Relaxed structures from a DFT study of these cases:
- Zn on In's site with added H near the interface of amorphous Al2O3 on bixbyite In2O3(001)
- Zn on In's site near the interface of amorphous Al2O3 on bixbyite In2O3(001)

They can include metastable forms and reference structures, such as a clean host or a free molecule. Learned potentials proposed many of the starting structures, and made any amorphous part.

A periodic cell (Al44In47O138Zn, net moment 1 μB), relaxed in HSE06:
230
Lattice="10.1571 0 0 0 10.1571 0 0 0 26.5713" pbc="T T T"
O 9.577 3.229 -0.001
O 6.436 3.993 0.179
O 1.941 4.493 0.262
O 3.865 9.493 0.366
In 2.673 7.785 0.961
In 7.864 2.692 1.129
In 0.082 4.953 1.094
In 0.207 9.845 1.083
In 7.609 7.763 1.154
In 5.285 0.579 1.258
In 2.708 2.794 1.251
In 5.352 5.44 1.278
O 9.308 1.249 2.107
O 1.191 6.436 2.147
O 6.31 9.1 2.136
O 4.185 4.052 2.252
O 4.002 6.8 2.334
O 1.709 9.177 2.422
O 8.734 4.138 2.489
O 6.792 6.351 2.531
O 9.072 8.673 2.478
O 3.657 1.349 2.562
O 6.489 1.736 2.637
O 1.364 3.638 2.688
In 7.821 0.133 3.334
In 2.646 5.25 3.328
In 9.974 2.68 3.695
In 0.477 7.767 3.657
In 5.515 7.774 3.674
In 4.907 2.688 3.78
In 2.658 0.165 4.008
In 7.787 5.233 4.07
O 6.436 3.692 4.835
O 9.102 6.815 4.8
O 4.001 8.735 4.762
O 8.743 1.283 4.872
O 1.347 1.714 4.853
O 3.649 4.143 4.927
O 1.722 6.365 4.885
O 6.784 9.2 4.856
O 6.31 6.448 5.237
O 1.249 9.121 5.215
O 4.091 1.345 5.292
O 9.204 4.043 5.264
In 0.153 0.511 6.237
In 7.776 2.709 6.237
In 0.153 5.595 6.232
In 2.668 7.781 6.223
In 7.75 7.79 6.21
In 5.226 9.978 6.214
In 2.68 2.716 6.255
In 5.207 4.914 6.254
O 6.34 1.374 7.181
O 1.261 4.063 7.24
O 4.082 6.446 7.209
O 9.178 9.131 7.174
O 8.723 6.372 7.534
O 3.638 9.213 7.542
O 1.706 1.302 7.608
O 9.117 1.738 7.64
O 6.787 4.14 7.558
O 6.405 8.768 7.622
O 4.015 3.68 7.701
O 1.33 6.824 7.651
In 7.755 0.183 8.401
In 2.653 5.245 8.473
In 4.859 7.804 8.745
In 0.476 2.732 8.803
In 5.591 2.723 8.776
In 9.939 7.794 8.755
In 2.674 0.167 9.104
In 7.781 5.259 9.09
O 9.09 3.698 9.841
O 6.405 6.836 9.826
O 6.806 1.308 9.941
O 4.035 1.729 9.909
O 1.325 8.768 9.883
O 8.727 9.241 9.93
O 3.633 6.391 9.961
O 1.661 4.152 10.066
O 6.372 4.076 10.315
O 9.18 6.47 10.297
O 4.08 9.16 10.314
O 1.262 1.371 10.372
Zn 0.065 5.018 11.166
In 5.218 0.54 11.301
In 2.711 2.708 11.271
In 7.835 2.753 11.276
In 5.258 5.619 11.259
In 2.664 7.805 11.279
In 7.741 7.791 11.256
In 0.123 9.997 11.299
O 4.106 4.067 12.154
O 6.298 9.142 12.214
O 1.238 6.346 12.338
O 9.166 1.356 12.382
O 6.433 1.839 12.618
O 8.934 4.128 12.62
O 6.824 6.349 12.581
O 9.102 8.764 12.625
O 4.06 6.91 12.659
O 1.681 9.162 12.652
O 3.604 1.332 12.824
O 1.472 3.495 12.977
In 7.671 0.122 13.412
In 2.788 5.351 13.382
In 4.917 2.731 13.838
In 0.395 7.706 13.758
In 5.545 7.75 13.917
In 9.889 2.663 13.98
In 7.915 5.297 14.101
In 2.564 0.046 14.262
O 3.792 4.224 14.791
O 8.927 6.967 14.85
O 7.003 8.95 14.869
O 4.175 9.048 14.965
O 1.048 1.374 15.074
O 6.715 3.562 15.064
O 8.662 1.123 15.2
O 5.786 1.238 15.195
O 6.13 6.135 15.218
O 2.163 6.275 15.251
O 9.308 4.139 15.361
O 1.104 8.866 15.422
Al 7.229 1.994 15.789
Al 8.008 8.046 15.938
Al 0.001 0.133 16.094
Al 4.77 0.127 16.081
O 3.329 1.143 16.244
Al 6.042 4.74 16.236
Al 3.046 4.91 16.278
O 1.587 3.849 16.41
Al 1.912 2.071 16.72
Al 0.043 4.754 16.727
Al 1.663 7.284 16.66
O 9.141 9.039 16.915
O 4.634 4.093 17.101
O 0.104 6.486 17.187
O 7.455 4.869 17.395
O 7.062 7.592 17.351
O 0.638 1.053 17.528
O 7.288 2.055 17.555
O 2.838 6.099 17.638
O 5.569 9.889 17.578
O 1.459 8.483 18.02
O 9.757 3.922 18.32
Al 7.99 3.465 18.412
Al 7.588 6.314 18.401
Al 9.862 8.124 18.36
O 2.455 2.768 18.456
Al 4.175 3.201 18.549
Al 5.853 8.288 18.573
Al 6.501 0.808 18.717
O 4.14 7.981 18.967
Al 0.76 0.692 19.27
Al 1.099 3.577 19.347
Al 2.6 8.701 19.346
O 5.005 1.809 19.375
Al 3.348 6.206 19.391
O 6.212 6.592 19.402
O 8.901 6.945 19.446
O 4.291 4.561 19.649
O 6.817 9.403 19.592
O 9.738 9.528 19.602
O 6.932 3.902 19.723
O 2.458 0.252 19.761
O 7.713 1.44 20.041
O 0.304 2.181 20.16
O 1.885 4.873 20.241
O 2.113 7.318 20.303
Al 5.942 5.312 20.596
Al 8.237 9.829 20.654
Al 3.929 1.014 20.775
Al 6.488 2.567 20.919
O 4.285 6.258 21.212
Al 8.567 6.78 21.253
Al 3.689 4.241 21.41
O 3.097 2.478 21.507
Al 9.26 2.262 21.554
Al 1.67 6.16 21.64
O 5.531 1.23 21.737
O 7.31 5.674 21.733
O 5.448 3.946 21.787
O 7.897 8.37 21.795
O 3.74 9.5 21.781
O 9.181 0.533 22.012
O 10.058 6.117 21.996
O 7.757 2.943 22.11
Al 3.989 7.718 22.194
O 0.145 3.39 22.487
O 2.489 4.674 22.677
Al 1.822 2.862 22.808
O 2.405 7.35 22.867
O 1.498 0.979 22.952
Al 6.944 4.242 23.087
Al 2.943 0.004 23.21
Al 6.943 8.309 23.34
Al 0.01 0.09 23.407
Al 9.972 4.957 23.397
Al 5.732 1.202 23.482
O 5.227 7.737 23.482
O 0.123 8.588 23.966
O 6.903 10.035 23.982
O 4.114 0.931 24.132
O 6.164 2.741 24.176
O 8.442 4.697 24.163
O 6.135 5.396 24.18
O 7.957 7.412 24.441
Al 1.767 7.71 24.547
O 1.638 3.165 24.588
O 0.869 5.88 24.557
O 2.509 9.358 24.663
O 9.492 1.067 24.784
Al 4.834 6.353 24.901
Al 2.322 4.869 25.156
Al 7.505 5.837 25.244
O 4.103 4.59 25.289
Al 7.928 0.362 25.382
Al 9.46 7.8 25.407
O 3.143 6.819 25.466
Al 0.466 2.267 25.583
Al 5.262 3.276 25.586
Al 3.227 0.485 25.76
O 6.03 6.723 26.297
O 0.887 8.09 26.336
O 8.62 9.166 26.323
O 4.212 2.015 26.444
O 1.588 1.185 26.536
O 6.946 1.17 26.533
O 8.796 6.361 26.543

A periodic cell (Al44In47O138Zn, net moment 1 μB), relaxed in HSE06:
230
Lattice="10.1571 0 0 0 10.1571 0 0 0 26.5713" pbc="T T T"
O 9.582 3.224 0.004
O 6.44 3.991 0.182
O 1.943 4.493 0.262
O 3.87 9.493 0.365
In 2.678 7.784 0.953
In 7.869 2.692 1.13
In 0.083 4.953 1.09
In 0.21 9.844 1.082
In 2.71 2.792 1.248
In 7.611 7.763 1.153
In 5.291 0.578 1.255
In 5.354 5.441 1.273
O 9.312 1.247 2.121
O 1.193 6.434 2.144
O 6.313 9.099 2.141
O 4.19 4.051 2.246
O 4.005 6.801 2.333
O 1.714 9.174 2.42
O 8.738 4.137 2.494
O 6.794 6.35 2.533
O 9.074 8.672 2.481
O 3.664 1.348 2.561
O 6.499 1.735 2.639
O 1.37 3.635 2.692
In 7.826 0.133 3.34
In 2.651 5.251 3.319
In 9.977 2.681 3.699
In 0.481 7.762 3.652
In 5.519 7.772 3.676
In 4.92 2.688 3.769
In 2.666 0.156 3.999
In 7.786 5.232 4.073
O 1.349 1.701 4.843
O 6.441 3.687 4.842
O 9.105 6.815 4.806
O 4.005 8.732 4.767
O 8.746 1.28 4.897
O 3.663 4.144 4.914
O 1.727 6.362 4.88
O 6.788 9.202 4.861
O 6.314 6.448 5.242
O 1.252 9.111 5.211
O 4.108 1.34 5.282
O 9.199 4.039 5.272
In 0.156 0.492 6.232
In 2.701 2.709 6.221
In 0.155 5.592 6.224
In 2.668 7.777 6.222
In 7.756 7.801 6.212
In 5.229 9.974 6.224
In 7.772 2.708 6.253
In 5.205 4.913 6.253
O 6.346 1.368 7.203
O 1.285 4.05 7.188
O 4.079 6.441 7.213
O 9.179 9.142 7.194
O 8.716 6.381 7.54
O 3.638 9.206 7.549
O 1.736 1.264 7.571
O 6.776 4.14 7.567
O 1.322 6.813 7.643
O 6.402 8.759 7.631
O 9.117 1.763 7.695
O 4.011 3.67 7.698
In 7.749 0.167 8.432
In 2.646 5.245 8.47
In 0.598 2.687 8.743
In 5.562 2.711 8.799
In 4.842 7.801 8.759
In 9.943 7.75 8.787
In 2.679 0.153 9.124
In 7.705 5.319 9.075
O 9 3.543 9.654
O 6.386 6.849 9.847
O 4.003 1.739 9.945
O 1.318 8.75 9.889
O 8.718 9.177 9.936
O 6.797 1.308 9.961
O 1.581 4.148 10.003
O 3.619 6.38 9.969
O 1.255 1.353 10.347
O 6.381 4.084 10.308
O 9.182 6.329 10.314
O 4.073 9.15 10.326
In 5.175 0.533 11.348
In 7.746 2.736 11.343
In 5.231 5.612 11.292
In 2.662 7.811 11.317
In 7.741 7.763 11.291
In 0.114 9.995 11.303
In 2.641 2.715 11.354
Zn 0.201 5.008 11.4
O 4.135 4.037 12.158
O 6.295 9.137 12.219
O 9.16 1.373 12.36
O 1.242 6.449 12.356
O 8.817 4.144 12.535
O 6.797 6.355 12.593
O 9.096 8.767 12.627
O 6.401 1.806 12.657
O 4.031 6.876 12.684
O 1.673 9.21 12.654
O 3.615 1.309 12.843
O 1.4 3.658 12.785
In 7.675 0.12 13.429
In 2.72 5.271 13.384
In 0.396 7.744 13.791
In 4.897 2.731 13.868
In 10.022 2.748 13.865
In 5.516 7.742 13.931
In 7.9 5.297 14.101
In 2.558 0.062 14.282
O 3.855 4.281 14.809
O 8.915 6.979 14.842
O 6.979 8.952 14.874
O 4.166 9.05 14.98
O 1.046 1.405 15.065
O 6.732 3.57 15.066
O 8.668 1.111 15.191
O 5.787 1.255 15.22
O 6.15 6.152 15.236
O 9.354 4.164 15.286
O 2.147 6.277 15.255
O 1.103 8.896 15.431
Al 7.253 1.998 15.78
Al 7.994 8.05 15.936
Al 4.774 0.133 16.088
Al 10.13 0.168 16.077
O 3.33 1.154 16.242
Al 6.034 4.74 16.227
Al 3.06 4.928 16.281
O 1.605 3.86 16.399
Al 1.908 2.081 16.708
Al 0.053 4.764 16.691
Al 1.665 7.286 16.668
O 9.135 9.047 16.906
O 4.642 4.096 17.116
O 0.103 6.492 17.179
O 7.461 4.873 17.384
O 7.063 7.602 17.359
O 0.634 1.064 17.519
O 7.306 2.056 17.552
O 2.848 6.111 17.642
O 5.566 9.894 17.588
O 1.458 8.484 18.025
O 9.764 3.927 18.29
Al 9.856 8.136 18.349
Al 7.997 3.474 18.4
Al 7.59 6.315 18.397
O 2.454 2.772 18.453
Al 4.173 3.202 18.552
Al 5.855 8.294 18.577
Al 6.51 0.813 18.714
O 4.144 7.988 18.977
Al 0.761 0.702 19.259
Al 1.097 3.587 19.332
Al 2.599 8.706 19.348
O 5.012 1.815 19.38
Al 3.358 6.213 19.395
O 6.215 6.592 19.403
O 8.902 6.95 19.443
O 6.821 9.408 19.594
O 9.739 9.537 19.597
O 6.943 3.906 19.721
O 4.292 4.561 19.655
O 2.459 0.258 19.761
O 7.718 1.442 20.046
O 0.301 2.192 20.151
O 1.882 4.876 20.24
O 2.121 7.322 20.31
Al 5.948 5.311 20.594
Al 8.242 9.832 20.652
Al 3.933 1.017 20.773
Al 6.491 2.567 20.915
O 4.29 6.258 21.215
Al 8.569 6.782 21.248
Al 3.693 4.242 21.412
Al 9.259 2.264 21.545
O 3.101 2.478 21.51
Al 1.671 6.16 21.637
O 5.533 1.231 21.738
O 7.313 5.676 21.735
O 5.453 3.947 21.787
O 7.902 8.371 21.795
O 3.742 9.502 21.782
O 9.186 0.536 22.011
O 10.059 6.12 21.996
O 7.758 2.943 22.111
Al 3.99 7.719 22.191
O 0.145 3.389 22.488
O 2.491 4.674 22.678
Al 1.823 2.862 22.805
O 2.408 7.348 22.869
O 1.502 0.98 22.955
Al 6.948 4.244 23.084
Al 2.947 0.007 23.21
Al 6.946 8.309 23.337
Al 0.012 0.091 23.404
Al 9.974 4.957 23.394
Al 5.736 1.203 23.481
O 5.229 7.737 23.483
O 0.126 8.589 23.967
O 6.906 10.035 23.983
O 4.119 0.93 24.135
O 6.168 2.74 24.179
O 8.446 4.697 24.164
O 6.138 5.395 24.183
O 7.958 7.414 24.444
Al 1.77 7.711 24.544
O 1.642 3.164 24.589
O 0.871 5.88 24.559
O 2.512 9.359 24.664
O 9.495 1.066 24.786
Al 4.837 6.358 24.897
Al 2.323 4.868 25.153
Al 7.51 5.838 25.242
O 4.106 4.593 25.293
Al 7.931 0.361 25.381
Al 9.463 7.8 25.406
O 3.146 6.823 25.468
Al 0.47 2.265 25.581
Al 5.265 3.279 25.585
Al 3.233 0.485 25.758
O 6.033 6.726 26.298
O 0.889 8.091 26.338
O 8.624 9.166 26.326
O 4.217 2.015 26.445
O 1.591 1.185 26.538
O 6.954 1.166 26.538
O 8.798 6.361 26.545

A periodic cell (Al44HIn47O138Zn), relaxed in r2SCAN:
231
Lattice="10.1571 0 0 0 10.1571 0 0 0 26.5713" pbc="T T T"
O 6.486 4.027 0.124
O 1.955 4.519 0.253
O 3.875 9.472 0.34
In 2.672 7.767 0.939
In 7.872 2.692 1.112
In 0.079 4.958 1.07
In 7.595 7.751 1.135
In 0.208 9.83 1.057
In 5.285 0.571 1.241
In 2.699 2.789 1.225
In 5.338 5.431 1.246
O 9.309 1.238 2.086
O 1.192 6.434 2.13
O 6.302 9.093 2.128
O 4.194 4.032 2.224
O 3.998 6.79 2.326
O 1.714 9.163 2.403
O 3.655 1.335 2.539
O 8.734 4.132 2.479
O 6.783 6.335 2.519
O 9.067 8.655 2.461
O 6.499 1.738 2.616
O 1.362 3.63 2.672
In 7.818 0.117 3.314
In 2.647 5.242 3.304
In 0.471 7.751 3.641
In 9.968 2.668 3.679
In 5.509 7.755 3.665
In 4.913 2.673 3.754
In 2.658 0.144 3.982
In 7.774 5.216 4.059
O 1.339 1.687 4.823
O 6.43 3.671 4.829
O 9.094 6.8 4.794
O 3.992 8.714 4.759
O 6.78 9.189 4.849
O 8.729 1.262 4.86
O 3.647 4.131 4.897
O 1.718 6.343 4.875
O 6.3 6.434 5.237
O 1.242 9.091 5.198
O 4.098 1.326 5.269
O 9.19 4.02 5.262
In 0.138 0.462 6.207
In 2.685 2.695 6.208
In 7.764 2.684 6.236
In 5.184 4.898 6.239
In 0.143 5.574 6.215
In 2.657 7.76 6.218
In 7.747 7.784 6.201
In 5.219 9.958 6.21
O 6.328 1.354 7.194
O 1.261 4.028 7.184
O 4.067 6.426 7.215
O 9.179 9.094 7.189
O 6.751 4.124 7.546
O 8.703 6.356 7.539
O 3.625 9.197 7.542
O 1.737 1.24 7.552
O 9.122 1.69 7.622
O 1.313 6.797 7.644
O 6.394 8.741 7.625
O 3.986 3.657 7.693
In 7.746 0.148 8.416
In 2.624 5.226 8.483
In 0.551 2.642 8.704
In 5.551 2.702 8.786
In 9.939 7.729 8.796
In 4.825 7.798 8.752
In 7.647 5.329 9.046
In 2.677 0.159 9.117
O 8.986 3.589 9.612
O 3.99 1.756 9.947
O 6.378 6.868 9.855
O 1.317 8.751 9.891
O 8.713 9.173 9.941
O 6.806 1.311 9.953
O 1.528 4.155 10.011
H 9.564 4.277 9.98
O 3.604 6.381 9.979
O 1.238 1.363 10.337
O 6.36 4.092 10.306
O 9.191 6.306 10.34
O 4.081 9.164 10.324
In 5.179 0.553 11.342
In 2.616 2.743 11.343
In 7.768 2.761 11.312
In 5.229 5.627 11.298
In 2.67 7.84 11.322
In 7.751 7.763 11.3
In 0.109 10.003 11.301
Zn 0.23 5.075 11.586
O 4.124 4.054 12.164
O 6.29 9.148 12.226
O 9.168 1.397 12.351
O 1.265 6.503 12.401
O 6.412 1.839 12.644
O 8.818 4.164 12.561
O 6.8 6.367 12.608
O 9.094 8.784 12.647
O 4.042 6.905 12.69
O 1.675 9.245 12.661
O 3.611 1.337 12.839
O 1.394 3.705 12.808
In 7.671 0.149 13.426
In 2.749 5.306 13.409
In 0.404 7.788 13.827
In 4.908 2.757 13.859
In 10.012 2.76 13.887
In 5.522 7.771 13.938
In 7.9 5.319 14.124
In 2.567 0.098 14.286
O 3.881 4.309 14.829
O 8.921 7.003 14.871
O 6.982 8.987 14.89
O 4.161 9.064 15
O 1.06 1.439 15.082
O 6.737 3.591 15.067
O 8.683 1.141 15.189
O 5.799 1.265 15.206
O 9.361 4.192 15.312
O 6.141 6.179 15.254
O 2.171 6.316 15.27
O 1.121 8.936 15.46
Al 7.258 2.018 15.778
Al 7.996 8.085 15.95
Al 4.781 0.156 16.092
Al 10.135 0.199 16.093
Al 6.035 4.758 16.234
O 3.348 1.189 16.264
Al 3.08 4.956 16.299
O 1.621 3.895 16.41
Al 1.917 2.112 16.724
Al 0.069 4.795 16.71
Al 1.697 7.328 16.682
O 9.139 9.077 16.922
O 4.654 4.109 17.13
O 0.132 6.524 17.198
O 7.473 4.886 17.381
O 7.068 7.62 17.366
O 0.632 1.098 17.532
O 7.314 2.071 17.547
O 5.582 9.909 17.583
O 2.88 6.144 17.657
O 1.47 8.524 18.035
O 9.776 3.95 18.306
Al 8.009 3.486 18.403
Al 7.586 6.325 18.398
Al 9.868 8.143 18.356
O 2.457 2.793 18.468
Al 4.179 3.212 18.56
Al 5.86 8.312 18.577
Al 6.524 0.823 18.71
O 4.151 8.028 18.996
Al 0.758 0.714 19.268
O 5.022 1.825 19.38
Al 1.099 3.597 19.357
Al 3.413 6.256 19.401
O 6.196 6.593 19.39
O 8.9 6.956 19.446
Al 2.598 8.729 19.369
O 6.824 9.415 19.601
O 9.745 9.54 19.61
O 6.941 3.917 19.715
O 4.289 4.574 19.662
O 2.459 0.283 19.77
O 7.726 1.452 20.035
O 0.303 2.199 20.166
O 1.883 4.855 20.3
O 2.117 7.317 20.297
Al 5.948 5.315 20.595
Al 8.241 9.839 20.659
Al 3.941 1.022 20.771
Al 6.495 2.57 20.908
O 4.303 6.279 21.214
Al 8.571 6.788 21.251
Al 3.684 4.246 21.42
O 3.108 2.479 21.517
Al 9.269 2.274 21.559
Al 1.664 6.168 21.638
O 5.546 1.225 21.73
O 7.312 5.684 21.733
O 5.451 3.948 21.784
O 7.904 8.375 21.797
O 3.742 9.502 21.77
O 9.174 0.544 22.016
O 10.054 6.122 22.001
O 7.763 2.954 22.101
Al 3.996 7.729 22.198
O 0.156 3.394 22.506
O 2.52 4.68 22.729
Al 1.836 2.86 22.82
O 1.494 0.977 22.941
O 2.402 7.357 22.858
Al 6.936 4.238 23.08
Al 2.938 0.004 23.198
Al 6.95 8.295 23.339
Al 0.008 0.081 23.397
Al 9.953 4.959 23.399
Al 5.739 1.19 23.475
O 5.224 7.747 23.493
O 0.112 8.576 23.949
O 6.909 10.024 23.976
O 4.117 0.923 24.12
O 6.168 2.734 24.162
O 8.431 4.671 24.167
O 6.122 5.395 24.164
O 7.953 7.374 24.434
Al 1.758 7.71 24.534
O 1.668 3.143 24.602
O 0.852 5.878 24.559
O 2.497 9.358 24.652
O 9.497 1.057 24.781
Al 4.835 6.367 24.887
Al 2.335 4.869 25.132
O 4.119 4.593 25.324
Al 7.49 5.794 25.259
Al 7.93 0.353 25.373
O 3.138 6.817 25.439
Al 9.452 7.77 25.389
Al 0.473 2.252 25.572
Al 5.276 3.272 25.576
Al 3.234 0.476 25.745
O 6.025 6.739 26.286
O 0.88 8.076 26.319
O 8.613 9.146 26.304
O 4.225 2.01 26.43
O 1.597 1.171 26.527
O 6.945 1.173 26.514
O 8.792 6.339 26.54
O 9.591 3.224 26.554

A periodic cell (Al44HIn47O138Zn), relaxed in r2SCAN:
231
Lattice="10.1571 0 0 0 10.1571 0 0 0 26.5713" pbc="T T T"
O 6.484 4.038 0.121
O 1.955 4.525 0.256
O 3.873 9.482 0.347
In 2.669 7.779 0.945
In 7.87 2.705 1.114
In 0.081 4.971 1.076
In 7.595 7.766 1.135
In 0.205 9.843 1.059
In 5.282 0.587 1.248
In 2.7 2.802 1.23
In 5.339 5.444 1.253
O 9.311 1.256 2.089
O 1.192 6.452 2.135
O 6.303 9.111 2.126
O 4.191 4.049 2.23
O 3.998 6.806 2.329
O 1.712 9.185 2.408
O 3.653 1.355 2.546
O 8.731 4.15 2.477
O 6.783 6.354 2.517
O 9.066 8.676 2.459
O 6.494 1.758 2.622
O 1.361 3.65 2.673
In 7.821 0.141 3.319
In 2.645 5.262 3.315
In 0.473 7.782 3.646
In 9.967 2.694 3.681
In 5.504 7.782 3.662
In 4.907 2.696 3.767
In 2.649 0.177 3.993
In 7.781 5.246 4.056
O 1.341 1.733 4.841
O 6.431 3.704 4.824
O 9.093 6.834 4.785
O 3.991 8.747 4.753
O 6.776 9.218 4.845
O 8.732 1.295 4.863
O 3.641 4.158 4.912
O 1.718 6.377 4.878
O 6.3 6.463 5.228
O 1.237 9.136 5.209
O 4.083 1.36 5.282
O 9.201 4.055 5.256
In 0.147 0.531 6.228
In 2.674 2.73 6.245
In 7.768 2.725 6.229
In 5.198 4.928 6.242
In 0.146 5.61 6.221
In 2.66 7.798 6.216
In 7.74 7.809 6.194
In 5.218 9.993 6.206
O 6.325 1.394 7.179
O 1.253 4.077 7.23
O 4.077 6.462 7.201
O 9.166 9.155 7.162
O 6.775 4.158 7.548
O 8.713 6.392 7.516
O 3.627 9.235 7.538
O 1.701 1.316 7.605
O 9.109 1.76 7.638
O 1.324 6.843 7.649
O 6.4 8.783 7.618
O 4.007 3.691 7.694
In 7.742 0.206 8.401
In 2.651 5.258 8.465
In 4.848 7.824 8.741
In 9.933 7.836 8.732
In 0.475 2.745 8.798
In 5.579 2.739 8.783
In 2.673 0.19 9.11
In 7.753 5.291 9.065
O 9.088 3.742 9.819
O 6.396 6.861 9.822
O 6.807 1.331 9.949
O 4.019 1.756 9.92
O 1.321 8.784 9.88
O 8.719 9.275 9.933
O 3.63 6.398 9.958
O 1.655 4.175 10.068
O 6.375 4.095 10.314
O 9.159 6.526 10.264
O 4.079 9.173 10.319
O 1.249 1.392 10.384
Zn 0.055 5.099 11.018
In 5.211 0.561 11.312
In 2.687 2.716 11.315
In 7.852 2.783 11.284
In 5.256 5.63 11.261
In 2.659 7.807 11.276
In 7.727 7.82 11.256
In 0.12 10.004 11.309
O 4.119 4.063 12.158
O 6.284 9.15 12.226
O 1.232 6.326 12.309
O 9.176 1.366 12.398
O 6.45 1.858 12.622
H 0.777 4.062 12.62
O 8.977 4.147 12.607
O 6.832 6.355 12.579
O 9.1 8.763 12.638
O 4.059 6.919 12.661
O 1.682 9.158 12.658
O 3.623 1.318 12.833
O 1.475 3.514 13.023
In 7.666 0.13 13.425
In 2.806 5.342 13.392
In 4.933 2.74 13.844
In 0.406 7.686 13.759
In 5.552 7.743 13.923
In 9.9 2.619 14.029
In 7.936 5.288 14.091
In 2.578 0.035 14.268
O 3.897 4.296 14.813
O 8.944 6.957 14.865
O 7.008 8.95 14.883
O 4.174 9.021 14.995
O 1.066 1.343 15.103
O 6.738 3.551 15.062
O 8.675 1.107 15.223
O 5.802 1.218 15.184
O 6.173 6.146 15.229
O 2.15 6.266 15.243
O 9.329 4.132 15.369
O 1.121 8.847 15.438
Al 7.236 1.982 15.796
Al 8.009 8.032 15.944
Al 0.012 0.111 16.116
Al 4.784 0.117 16.088
Al 6.042 4.732 16.221
O 3.355 1.148 16.266
Al 3.074 4.91 16.285
O 1.62 3.841 16.402
Al 1.679 7.3 16.649
Al 1.926 2.061 16.741
Al 0.074 4.751 16.731
O 9.146 9.021 16.93
O 4.655 4.074 17.117
O 0.133 6.481 17.203
O 7.463 4.857 17.387
O 7.064 7.584 17.358
O 0.639 1.049 17.546
O 7.298 2.044 17.559
O 2.869 6.109 17.631
O 5.587 9.88 17.58
O 1.47 8.491 18.02
O 9.775 3.913 18.321
Al 8.003 3.459 18.408
Al 7.585 6.296 18.4
Al 9.877 8.098 18.369
O 2.461 2.763 18.471
Al 4.184 3.188 18.557
Al 5.861 8.28 18.575
Al 6.516 0.795 18.72
O 4.148 7.989 18.977
Al 0.757 0.68 19.285
O 5.017 1.798 19.38
Al 1.103 3.566 19.365
Al 3.383 6.217 19.387
O 6.205 6.576 19.399
O 8.9 6.923 19.449
Al 2.602 8.702 19.351
O 6.821 9.388 19.602
O 9.745 9.505 19.618
O 6.939 3.894 19.721
O 4.291 4.554 19.654
O 2.461 0.253 19.767
O 7.723 1.428 20.04
O 0.308 2.17 20.176
O 1.886 4.849 20.275
O 2.109 7.303 20.289
Al 5.945 5.299 20.597
Al 8.239 9.816 20.663
Al 3.938 1.004 20.774
Al 6.495 2.553 20.915
O 4.294 6.258 21.213
Al 8.568 6.768 21.255
Al 3.688 4.234 21.417
O 3.104 2.468 21.512
Al 9.267 2.256 21.565
Al 1.665 6.155 21.637
O 5.542 1.213 21.735
O 7.31 5.663 21.737
O 5.449 3.932 21.786
O 7.9 8.356 21.799
O 3.744 9.49 21.775
O 9.174 0.525 22.019
O 10.055 6.107 22
O 7.762 2.936 22.108
Al 3.994 7.714 22.194
O 0.153 3.383 22.503
O 2.508 4.671 22.708
Al 1.833 2.852 22.818
O 1.495 0.97 22.943
O 2.4 7.349 22.857
Al 6.939 4.229 23.085
Al 2.939 10.151 23.202
Al 6.948 8.289 23.344
Al 0.009 0.075 23.403
Al 9.956 4.948 23.403
Al 5.736 1.184 23.479
O 5.223 7.737 23.489
O 0.112 8.57 23.952
O 6.906 10.019 23.98
O 4.112 0.921 24.123
O 6.168 2.728 24.166
O 8.433 4.664 24.171
O 6.124 5.388 24.168
O 7.952 7.369 24.437
Al 1.757 7.706 24.536
O 1.662 3.148 24.599
O 0.853 5.875 24.558
O 2.497 9.354 24.658
O 9.495 1.059 24.781
Al 4.833 6.362 24.887
Al 2.331 4.871 25.139
O 4.112 4.591 25.309
Al 7.489 5.789 25.265
Al 7.927 0.359 25.375
O 3.137 6.816 25.441
Al 9.45 7.771 25.393
Al 0.47 2.258 25.573
Al 5.274 3.278 25.575
Al 3.23 0.48 25.749
O 6.021 6.742 26.285
O 0.878 8.078 26.323
O 8.611 9.151 26.302
O 4.223 2.018 26.432
O 1.594 1.177 26.527
O 6.946 1.181 26.518
O 8.791 6.343 26.545
O 9.591 3.233 26.556
